Relaxed surfaces of La9C56 (C2/m)

Miller indices refer to the conventional cell with roughly a = 9.9 Å, b = 4.3 Å, c = 34.9 Å, beta = 104.5°. A slab's termination, or an adsorbate's site, needn't be the most stable one. Unless it was free, the lattice is the bulk crystal's, which may come from another functional.

A (207) slab (224 C and 36 La atoms), relaxed in r2SCAN+rVV10 with the first 92 atoms held:
260
Lattice="4.3147 0 0 2.1573 55.1094 0 0 0 27.717" pbc="T T F"
C 1.437 6.376 11.668
C 2.877 6.376 11.668
C 0.718 14.226 11.703
C 3.596 14.226 11.703
C 1.438 22.09 11.721
C 2.877 22.09 11.721
C 3.593 29.928 11.774
C 5.036 29.928 11.774
La 2.157 42.312 11.955
La 2.157 10.807 12.075
C 3.595 38.907 12.346
C 5.034 38.907 12.346
C 0.718 7.36 12.433
C 3.597 7.36 12.433
C 2.877 46.768 12.367
C 5.752 46.768 12.367
C 3.595 54.611 12.408
C 5.034 54.611 12.408
C 1.437 15.202 12.478
C 2.877 15.202 12.478
C 3.595 23.069 12.487
C 5.035 23.069 12.487
C 1.442 30.938 12.5
C 2.873 30.938 12.5
La 2.157 3.923 12.803
La 4.315 27.385 12.841
La 2.157 35.57 12.765
C 3.6 32.017 13.106
C 5.03 32.017 13.106
C 2.877 39.886 13.119
C 5.752 39.886 13.119
C 3.595 47.753 13.128
C 5.035 47.753 13.128
C 0.718 0.486 13.172
C 3.597 0.486 13.172
C 1.438 8.344 13.198
C 2.877 8.344 13.198
C 0.72 16.187 13.239
C 3.595 16.187 13.239
C 1.438 24.048 13.26
C 2.877 24.048 13.26
La 4.315 52.148 13.531
La 4.315 20.643 13.651
C 1.436 33.027 13.832
C 2.879 33.027 13.832
C 1.437 1.469 13.938
C 2.877 1.469 13.938
C 3.595 40.865 13.885
C 5.034 40.865 13.885
C 2.876 48.729 13.903
C 5.754 48.729 13.903
C 0.72 9.325 13.962
C 3.595 9.325 13.962
C 1.44 17.176 13.997
C 2.874 17.176 13.997
C 3.594 25.01 14.056
C 5.035 25.01 14.056
La 4.315 45.321 14.286
La 4.315 13.712 14.352
C 3.594 34.022 14.582
C 5.035 34.022 14.582
C 2.874 41.856 14.642
C 5.755 41.856 14.642
C 0.72 2.453 14.7
C 3.595 2.453 14.7
C 1.439 10.303 14.735
C 2.876 10.303 14.735
C 3.595 49.707 14.677
C 5.034 49.707 14.677
C 0.719 18.167 14.753
C 3.595 18.167 14.753
C 1.436 26.005 14.807
C 2.879 26.005 14.807
La 4.315 38.39 14.988
La 4.315 6.884 15.108
C 1.438 34.984 15.378
C 2.877 34.984 15.378
C 3.595 42.845 15.4
C 5.034 42.845 15.4
C 2.877 50.688 15.44
C 5.753 50.688 15.44
C 1.44 3.437 15.466
C 2.875 3.437 15.466
C 0.72 11.28 15.51
C 3.595 11.28 15.51
C 1.437 19.146 15.52
C 2.877 19.146 15.52
C 3.6 27.015 15.533
C 5.03 27.015 15.533
La 0 0 15.836
La 4.315 31.647 15.798
La 2.157 23.462 15.874
C 1.447 9.181 8.148
C 0.714 1.192 8.19
C 3.603 1.215 8.187
C 1.443 24.783 8.236
C 2.871 24.784 8.236
C 2.801 9.038 8.336
La 4.432 54.246 8.372
La 4.313 22.772 8.542
C 1.43 2.375 8.635
C 2.888 2.387 8.634
C 2.877 49.755 8.646
C 5.748 49.754 8.644
C 0.7 10.28 8.663
C 3.585 25.947 8.707
C 5.044 25.947 8.707
C 3.609 48.538 8.681
C 5.016 48.537 8.681
C 3.581 10.205 8.751
C 0.705 16.939 8.787
C 3.612 16.939 8.787
C 1.436 18.159 8.761
C 2.881 18.158 8.761
La 2.171 30.312 8.933
La 4.308 46.251 8.956
La 4.315 14.65 9.059
C 3.615 32.31 9.051
C 5.017 32.306 9.051
C 3.597 50.901 9.14
C 5.028 50.9 9.14
C 0.723 3.453 9.274
C 3.593 3.458 9.276
C 3.6 19.293 9.283
C 5.031 19.293 9.283
C 1.426 11.288 9.395
C 2.857 11.277 9.397
C 1.434 27.021 9.363
C 2.881 27.021 9.363
C 1.427 33.503 9.363
C 2.89 33.505 9.362
C 3.61 41.502 9.376
C 5.019 41.503 9.376
La 0.303 7.696 9.535
C 2.879 42.716 9.476
C 5.75 42.716 9.475
La 4.321 39.253 9.613
C 3.598 34.674 9.74
C 5.034 34.673 9.74
C 2.871 51.907 9.86
C 5.755 51.899 9.869
C 1.443 20.282 10.026
C 2.873 20.282 10.026
C 1.441 4.429 10.071
C 2.878 4.429 10.075
C 3.595 43.801 10.097
C 5.034 43.802 10.097
C 0.711 12.223 10.214
C 3.582 12.229 10.198
C 3.594 27.97 10.194
C 5.035 27.971 10.193
C 1.443 35.845 10.175
C 2.874 35.845 10.176
La 4.315 1.246 10.734
C 3.595 52.81 10.707
C 5.032 52.803 10.713
La 2.157 24.82 10.803
C 2.876 44.814 10.82
C 5.753 44.816 10.818
C 0.725 5.368 10.904
C 3.59 5.382 10.89
C 1.432 13.233 10.943
C 2.872 13.235 10.939
C 3.598 21.177 10.879
C 5.032 21.176 10.879
C 3.594 36.879 10.87
C 5.036 36.878 10.871
C 1.432 28.898 11.05
C 2.882 28.897 11.051
La 2.157 49.128 11.107
La 2.158 17.54 11.206
C 5.751 53.726 11.544
C 2.878 37.924 11.565
C 5.751 37.921 11.569
C 3.595 45.794 11.591
C 5.034 45.796 11.589
C 2.878 53.719 11.554
C 3.601 35.982 16.137
C 5.043 35.988 16.13
C 5.749 43.859 16.141
C 0.731 4.442 16.216
C 3.604 4.433 16.226
C 1.434 12.295 16.246
C 1.446 28.01 16.248
C 2.868 28.01 16.248
C 2.875 43.842 16.162
C 2.875 12.277 16.268
C 3.597 51.574 16.312
C 5.033 51.573 16.313
C 3.595 20.041 16.387
C 5.034 20.039 16.39
La 2.153 48.07 16.381
La 2.15 16.535 16.484
C 1.455 5.452 16.947
C 1.451 37.002 16.856
C 2.894 36.996 16.874
C 3.585 44.837 16.938
C 2.899 5.443 16.971
C 0.715 13.268 17.047
C 3.585 13.282 17.03
C 3.595 28.989 16.998
C 5.034 28.988 16.998
C 5.032 44.822 16.955
C 1.441 20.977 17.212
C 2.873 20.978 17.211
C 2.873 52.476 17.159
C 5.756 52.476 17.159
La 1.877 41.534 17.529
La 1.868 9.942 17.599
C 1.44 30.045 17.652
C 2.874 30.045 17.652
C 3.621 37.943 17.684
C 5.053 37.931 17.685
C 2.875 45.839 17.716
C 5.736 45.828 17.731
C 0.745 6.38 17.78
C 3.626 6.387 17.784
C 1.42 14.275 17.818
C 2.875 14.285 17.803
C 3.597 21.989 17.922
C 5.031 21.99 17.921
C 3.599 53.483 17.877
C 5.031 53.484 17.876
La 2.131 3.018 18.113
La 2.144 34.616 18.057
C 3.589 31.137 18.258
C 5.039 31.136 18.259
C 1.449 32.354 18.308
C 2.864 32.355 18.306
C 2.899 39.008 18.346
C 1.455 0.738 18.352
C 2.862 0.741 18.35
C 2.907 7.453 18.448
C 5.783 38.937 18.425
C 3.576 46.9 18.425
C 5.034 46.897 18.425
C 2.879 54.632 18.362
C 5.751 54.634 18.36
C 1.475 7.377 18.534
C 0.72 15.341 18.517
C 3.575 15.342 18.517
C 1.439 23.11 18.467
C 2.875 23.11 18.468
C 3.597 24.328 18.701
C 5.032 24.328 18.701
La 4.304 50.119 18.722
La 4.287 18.536 18.817
C 3.685 40.173 18.767
C 3.697 8.616 18.87
C 1.464 25.526 18.887
C 2.849 25.525 18.887
C 5.037 40.033 18.946
C 2.856 48.062 18.95
C 5.752 48.059 18.948
C 0.73 8.468 19.064
C 1.436 16.496 19.051
C 2.856 16.495 19.053
La 2.158 27.773 19.09
La 4.23 44.489 19.497
La 4.229 12.921 19.576

A (010) slab (280 C and 45 La atoms), relaxed in r2SCAN+rVV10 with the first 130 atoms held:
325
Lattice="9.9167 0 0 -1.0257 33.7063 0 0 0 26.4267" pbc="T T F"
C 2.635 0.602 11.415
C 7.903 1.81 11.417
C 3.256 3.017 11.415
C 8.524 4.221 11.415
C 3.866 5.431 11.416
C 9.123 6.641 11.415
C 4.478 7.846 11.415
C -0.162 9.05 11.418
C 5.118 10.255 11.415
C 0.465 11.46 11.415
C 5.725 12.671 11.415
C 1.041 13.889 11.414
C 6.328 15.092 11.413
C 1.725 16.283 11.42
C 7.166 17.423 11.42
C 2.563 18.615 11.413
C 7.85 19.817 11.414
C 3.166 21.035 11.415
C 8.426 22.246 11.415
C 3.773 23.451 11.415
C 9.053 24.656 11.418
C 4.413 25.86 11.415
C -0.232 27.065 11.415
C 5.025 28.275 11.416
C 0.367 29.485 11.415
C 5.635 30.689 11.415
C 0.988 31.897 11.417
C 6.256 33.104 11.415
La 0 0 12.135
La 5.891 3.634 12.135
La 1.838 7.213 12.135
La 7.751 10.897 12.135
La 3.664 14.38 12.135
La 5.227 19.326 12.135
La 1.14 22.809 12.135
La 7.053 26.493 12.135
La 3 30.072 12.135
C 1.725 16.283 12.85
C 7.166 17.423 12.85
C 2.635 0.602 12.855
C 7.903 1.81 12.852
C 3.256 3.017 12.854
C 8.524 4.221 12.854
C 3.866 5.431 12.853
C 9.123 6.641 12.855
C 4.478 7.846 12.854
C -0.162 9.05 12.852
C 5.118 10.255 12.854
C 0.465 11.46 12.855
C 5.725 12.671 12.854
C 1.041 13.889 12.855
C 6.328 15.092 12.856
C 2.563 18.615 12.856
C 7.85 19.817 12.855
C 3.166 21.035 12.854
C 8.426 22.246 12.855
C 3.773 23.451 12.854
C 9.053 24.656 12.852
C 4.413 25.86 12.854
C -0.232 27.065 12.855
C 5.025 28.275 12.853
C 0.367 29.485 12.854
C 5.635 30.689 12.854
C 0.988 31.897 12.852
C 6.256 33.104 12.855
C 7.594 0.602 13.572
C 2.945 1.81 13.574
C 8.215 3.017 13.573
C 3.565 4.221 13.572
C 8.824 5.431 13.574
C 4.165 6.641 13.572
C 9.436 7.846 13.572
C 4.797 9.05 13.575
C 0.16 10.255 13.573
C 5.424 11.46 13.572
C 0.767 12.671 13.572
C 6 13.889 13.571
C 1.37 15.092 13.571
C 6.683 16.283 13.577
C 2.208 17.423 13.577
C 7.521 18.615 13.571
C 2.891 19.817 13.571
C 8.124 21.035 13.572
C 3.467 22.246 13.572
C 8.731 23.451 13.573
C 4.094 24.656 13.575
C -0.545 25.86 13.572
C 4.726 27.065 13.572
C 0.067 28.275 13.574
C 5.326 29.485 13.572
C 0.676 30.689 13.573
C 5.946 31.897 13.574
C 1.297 33.104 13.572
La 4.958 0 14.292
La 0.933 3.634 14.292
La 6.797 7.213 14.292
La 2.793 10.897 14.292
La 8.622 14.38 14.292
La 0.269 19.326 14.292
La 6.098 22.809 14.292
La 2.094 26.493 14.292
La 7.958 30.072 14.292
C 7.594 0.602 15.012
C 2.945 1.81 15.01
C 8.215 3.017 15.011
C 3.565 4.221 15.012
C 8.824 5.431 15.01
C 4.165 6.641 15.012
C 9.436 7.846 15.012
C 4.797 9.05 15.009
C 0.16 10.255 15.011
C 5.424 11.46 15.012
C 0.767 12.671 15.012
C 6 13.889 15.013
C 1.37 15.092 15.013
C 6.683 16.283 15.007
C 2.208 17.423 15.007
C 7.521 18.615 15.013
C 2.891 19.817 15.013
C 8.124 21.035 15.012
C 3.467 22.246 15.012
C 8.731 23.451 15.011
C 4.094 24.656 15.009
C -0.545 25.86 15.012
C 4.726 27.065 15.012
C 0.067 28.275 15.01
C 5.326 29.485 15.012
C 0.676 30.689 15.011
C 5.946 31.897 15.01
C 1.297 33.104 15.012
La 9.043 15.267 7.295
La -0.085 18.623 7.278
La 1.175 23.11 7.308
La 1.265 4.92 7.439
La 8.098 11.013 7.367
La 2.545 29.665 7.447
La -0.971 33.374 7.934
La 7.099 7.631 8.106
La 3.697 33.23 8.095
C 2.441 0.656 8.525
C 9.377 6.561 8.537
C 0.255 11.504 8.535
C 4.081 25.977 8.533
C -0.084 27.037 8.504
C 0.387 29.511 8.519
C 1.264 31.882 8.514
C 6.253 33.096 8.522
C 8.512 1.611 8.623
C 2.712 3.17 8.594
C 9.126 4.066 8.614
C 3.405 5.567 8.591
C 4.683 7.772 8.556
C 9.405 9.08 8.556
C 0.677 13.977 8.58
C 1.059 16.471 8.636
C 7.843 17.255 8.632
C 8.267 19.719 8.609
C 2.413 21.26 8.644
C 8.972 22.123 8.57
C 3.29 23.601 8.586
C -0.337 24.554 8.612
C 5.969 9.959 8.676
C 6.672 12.411 8.721
C 7.169 14.84 8.689
C 1.789 18.854 8.679
C 4.188 28.456 8.709
C 4.852 30.935 8.651
C 2.693 1.9 9.248
C 4.061 6.668 9.248
C 9.504 7.815 9.247
C 3.983 24.693 9.219
C -0.472 25.847 9.216
C 0.062 28.272 9.223
C 0.747 30.698 9.242
C 7.756 0.56 9.268
C 8.646 2.892 9.282
C 3.224 4.322 9.298
C 9.098 5.336 9.289
C 5.098 8.946 9.282
C -0.03 10.284 9.252
C 6.055 11.27 9.335
C 0.579 12.725 9.253
C 6.627 13.711 9.343
C 1.042 15.182 9.288
C 7.246 16.126 9.323
C 1.669 17.583 9.328
C 7.855 18.53 9.296
C 2.35 19.984 9.311
C 8.443 20.968 9.265
C 3.07 22.35 9.299
C 9.087 23.366 9.288
C 4.477 27.137 9.251
C 4.74 29.643 9.339
C 5.729 31.947 9.266
C 1.334 33.122 9.266
La 2.012 26.349 9.782
La 2.742 10.857 9.995
La 6.116 22.805 9.977
La 7.968 30.045 10.028
C 7.584 0.604 10.705
C 2.9 1.828 10.692
C 8.3 2.995 10.693
C 3.494 4.237 10.714
C 8.887 5.411 10.716
C 4.168 6.641 10.698
C 9.463 7.834 10.697
C 4.834 9.041 10.71
C 0.151 10.248 10.691
C 5.501 11.429 10.687
C 0.733 12.686 10.695
C 6.161 13.847 10.71
C 1.294 15.114 10.714
C 6.837 16.237 10.709
C 2.061 17.469 10.713
C 7.594 18.592 10.718
C 2.754 19.855 10.704
C 8.185 21.02 10.698
C 3.445 22.248 10.703
C 8.751 23.443 10.702
C 4.15 24.642 10.684
C -0.622 25.879 10.686
C 4.724 27.071 10.692
C 0.041 28.279 10.688
C 5.262 29.509 10.691
C 0.672 30.701 10.691
C 5.899 31.904 10.706
C 1.299 33.108 10.704
C 2.504 0.632 15.723
C 7.963 1.786 15.737
C 3.196 3.032 15.729
C 8.502 4.226 15.729
C 3.912 5.413 15.731
C 9.089 6.652 15.733
C 4.484 7.843 15.728
C -0.194 9.057 15.733
C 5.188 10.233 15.722
C 0.357 11.487 15.712
C 5.779 12.659 15.72
C 1.011 13.893 15.738
C 6.371 15.073 15.733
C 1.714 16.281 15.728
C 7.178 17.423 15.728
C 2.521 18.632 15.731
C 7.876 19.814 15.734
C 3.109 21.048 15.721
C 8.531 22.22 15.718
C 3.673 23.48 15.717
C 9.097 24.644 15.733
C 4.343 25.887 15.747
C -0.212 27.069 15.738
C 4.984 28.284 15.716
C 0.361 29.492 15.73
C 5.635 30.688 15.73
C 0.918 31.919 15.71
C 6.337 33.087 15.708
La 5.895 3.5 16.39
La 7.102 26.527 16.445
La 3.675 14.444 16.462
La 5.228 19.277 16.465
La 1.791 7.026 16.791
C 2.057 0.749 17.102
C 2.663 3.178 17.076
C 5.514 10.12 17.134
C 0 11.565 17.118
C 6.092 12.553 17.137
C 8.223 19.731 17.149
C 2.814 21.139 17.14
C 8.876 22.143 17.129
C 3.328 23.581 17.122
C 3.832 26.027 17.113
C 0.707 31.993 17.134
C 6.599 33.006 17.127
C 8.183 1.72 17.182
C 8.587 4.196 17.178
C 3.783 5.43 17.195
C 9.078 6.66 17.187
C 4.717 7.77 17.161
C 9.479 9.108 17.162
C 0.641 13.976 17.153
C 6.701 14.966 17.159
C 1.501 16.334 17.166
C 7.381 17.367 17.165
C 2.213 18.724 17.156
C -0.603 24.597 17.159
C 0.005 27.03 17.172
C 4.767 28.36 17.151
C 0.352 29.505 17.183
C 5.763 30.654 17.179
C 1.987 2.07 17.69
C 8.156 0.441 17.831
C 2.857 4.469 17.78
C 5.448 8.855 17.798
C 9.51 10.388 17.797
C 5.984 11.289 17.792
C -0.01 12.849 17.795
C 7.175 16.133 17.849
C 8.884 20.849 17.794
C 2.917 22.405 17.803
C -0.646 23.331 17.822
C 3.276 24.863 17.763
C 3.922 27.336 17.775
C 6.401 31.761 17.833
C 0.61 33.275 17.786
C 8.451 2.956 17.897
C 8.934 5.415 17.919
C 4.306 6.595 17.92
C 9.15 7.913 17.905
C 6.627 13.693 17.85
C 0.939 15.209 17.864
C 1.747 17.558 17.85
C 7.905 18.51 17.866
C 2.292 19.991 17.854
C -0.246 25.801 17.881
C 0.484 28.238 17.87
C 5.191 29.525 17.881
C 0.471 30.762 17.891
La 2.768 29.678 18.297
La 6.805 6.857 18.61
La 0.671 3.693 19.017
La 0.094 18.799 19.042
La 8.529 32.314 18.984
La 7.893 11.46 19.128
La 8.767 14.817 19.082
La 0.96 22.083 19.087
La 1.825 26.31 19.064

A (112) slab (168 C and 27 La atoms), relaxed in r2SCAN+rVV10 with the first 74 atoms held:
195
Lattice="5.4074 0 0 -0.6974 35.6012 0 0 0 27.2249" pbc="T T F"
C 3.794 16.588 11.537
C 2.671 7.672 11.566
C -0.27 25.447 11.625
C 0.862 34.358 11.599
La -0.036 8.339 11.751
C 2.672 9.064 11.919
C 3.831 17.974 11.913
C 1.557 0.152 11.952
C -0.263 26.842 11.985
C 2.121 5.303 12.118
C 3.241 14.218 12.087
C 0.293 31.996 12.142
C 4.58 23.082 12.174
La 2.994 32.677 12.323
C 3.207 15.618 12.421
C 2.11 6.7 12.467
C 4.571 24.479 12.521
C 0.29 33.388 12.495
C 2.685 11.852 12.635
C 1.553 2.94 12.658
C 4.027 20.713 12.727
C -0.257 29.628 12.695
La -0.021 12.586 12.798
La 1.351 21.516 12.878
C 1.551 4.336 13.013
C 2.679 13.245 12.986
C -0.27 31.024 13.043
C 4.043 22.105 13.085
C 0.982 0.577 13.202
C 2.097 9.489 13.169
C 3.261 18.396 13.155
C 4.572 27.265 13.229
La 3.686 1.274 13.378
C 2.102 10.883 13.527
C 0.982 1.97 13.555
C 3.414 19.752 13.602
C 4.577 28.659 13.588
C 1.537 7.124 13.714
C 2.632 16.043 13.672
C -0.284 33.813 13.744
C 3.996 24.904 13.771
La -0.083 16.632 13.879
C 2.648 17.435 14.03
La 1.289 25.562 13.958
C 1.524 8.521 14.061
C 3.99 26.296 14.122
C -0.286 35.208 14.098
C 2.104 13.67 14.236
C 0.977 4.761 14.262
C 3.468 22.531 14.336
C 4.564 31.448 14.29
La 3.681 5.471 14.434
C 0.974 6.152 14.615
C 2.094 15.067 14.583
C 4.553 32.845 14.639
C 3.433 23.93 14.67
C 0.408 2.395 14.805
C 1.53 11.307 14.772
C 2.843 20.174 14.844
C 4.003 29.084 14.838
La 1.303 29.81 15.006
C 1.537 12.701 15.132
C 0.405 3.79 15.158
C 2.881 21.561 15.22
C 4.004 30.476 15.191
C 5.246 0.031 15.345
C 0.949 8.946 15.312
C 2.072 17.861 15.283
C 3.416 26.721 15.371
La 3.65 9.612 15.497
C 5.243 1.426 15.698
C 0.95 10.338 15.665
C 2.11 19.248 15.659
C 3.423 28.115 15.73
La 2.015 6.783 7.934
C 1.508 24.19 8.085
C 1.384 25.417 8.327
La -0.378 30.964 8.303
C 4.205 3.935 8.529
C 5.171 6.255 8.456
C 3.662 32.953 8.701
C 4.113 5.336 8.847
C 5.178 7.62 8.782
La 1.908 10.822 8.764
C 1.083 23.072 8.85
La 0.557 0.513 8.936
C 1.59 21.751 8.878
C 2.708 30.614 8.898
C 3.547 34.325 8.948
La 3.429 20.098 8.994
C 1.679 28.329 9.024
C 0.545 12.834 9.113
C 3.783 1.604 9.224
C 2.639 32.026 9.2
C 3.479 3.007 9.341
C 4.987 10.511 9.291
La 2.318 15.803 9.323
C 0.465 14.194 9.408
C 1.704 29.709 9.413
C 4.048 8.192 9.5
C 1.044 19.35 9.459
C 0.865 26.04 9.473
C 4.933 11.906 9.621
C 0.857 20.765 9.687
C 0.915 27.43 9.817
C 2.506 34.832 9.793
C 4.047 9.605 9.881
C 0.233 17.017 9.853
C 3.327 5.835 10.002
C 0.263 23.616 9.983
C 3.108 0.664 10.064
C 0.185 18.414 10.148
C 1.593 32.535 10.073
C 3.29 7.238 10.33
C 4.853 14.702 10.28
La 2.903 24.227 10.348
C 0.235 25.03 10.326
C 1.569 33.934 10.423
C 2.729 3.472 10.513
C 3.935 12.399 10.548
C 4.792 16.121 10.578
C 0.918 30.179 10.564
La 0.046 4.206 10.705
C -0.116 21.239 10.652
C 2.711 4.868 10.873
C 3.913 13.796 10.896
C -0.218 22.66 10.938
C 0.881 31.576 10.898
C 3.272 10.032 11.029
C 2.199 1.107 11.097
C 0.323 27.812 11.086
C 4.679 18.888 11.174
La 3.058 28.517 11.226
C 2.151 2.516 11.424
C 3.242 11.435 11.373
C 0.325 29.207 11.449
C 4.633 20.28 11.506
C 1.494 15.487 15.824
C 0.388 6.574 15.857
C 2.768 24.359 15.858
C 3.972 33.28 15.885
La 1.237 33.942 16.037
C 1.378 16.908 16.108
C 0.356 7.971 16.197
C 1.979 22.034 16.24
C 2.764 25.75 16.208
C 5.125 4.213 16.341
C 3.963 34.673 16.251
C 1.023 13.116 16.424
La 3.764 13.872 16.421
C 3.386 30.912 16.423
C 1.877 23.441 16.524
C 4.329 1.872 16.733
C 5.092 5.612 16.686
C 1.253 19.701 16.706
C 1 14.522 16.773
C 3.349 32.314 16.754
C 0.358 10.715 16.935
C 2.653 28.541 16.882
C 4.218 3.305 16.995
C 1.176 21.101 16.988
C 0.454 17.355 17.125
C 1.829 26.223 17.209
C 4.974 8.437 17.348
C 0.406 12.099 17.281
C 2.635 29.956 17.254
C 0.365 18.793 17.378
C 3.22 35.134 17.43
C 0.942 23.936 17.533
C 1.76 27.629 17.525
C 3.649 0.939 17.569
C 4.053 6.114 17.57
C 4.998 9.816 17.729
C 3.172 3.805 17.839
La 1.463 1.997 17.887
C 3.979 7.526 17.872
C 0.229 15.055 17.942
C 0.202 21.602 17.925
C 0.91 25.324 17.851
C 2.56 32.811 17.907
C -0.203 16.405 18.003
La 4.829 27.263 17.993
C 1.498 30.525 17.964
C 3.039 5.178 18.076
La 3.012 17.636 18.155
C 0.111 23.003 18.227
C 2.479 34.212 18.233
C 4.765 19.305 18.256
C 1.499 31.89 18.291
La 1.657 7.166 18.447
C -0.108 12.713 18.432
C 4.644 20.665 18.506
C -0.236 13.939 18.689
La 3.165 22.585 18.709
La 4.654 31.356 18.813
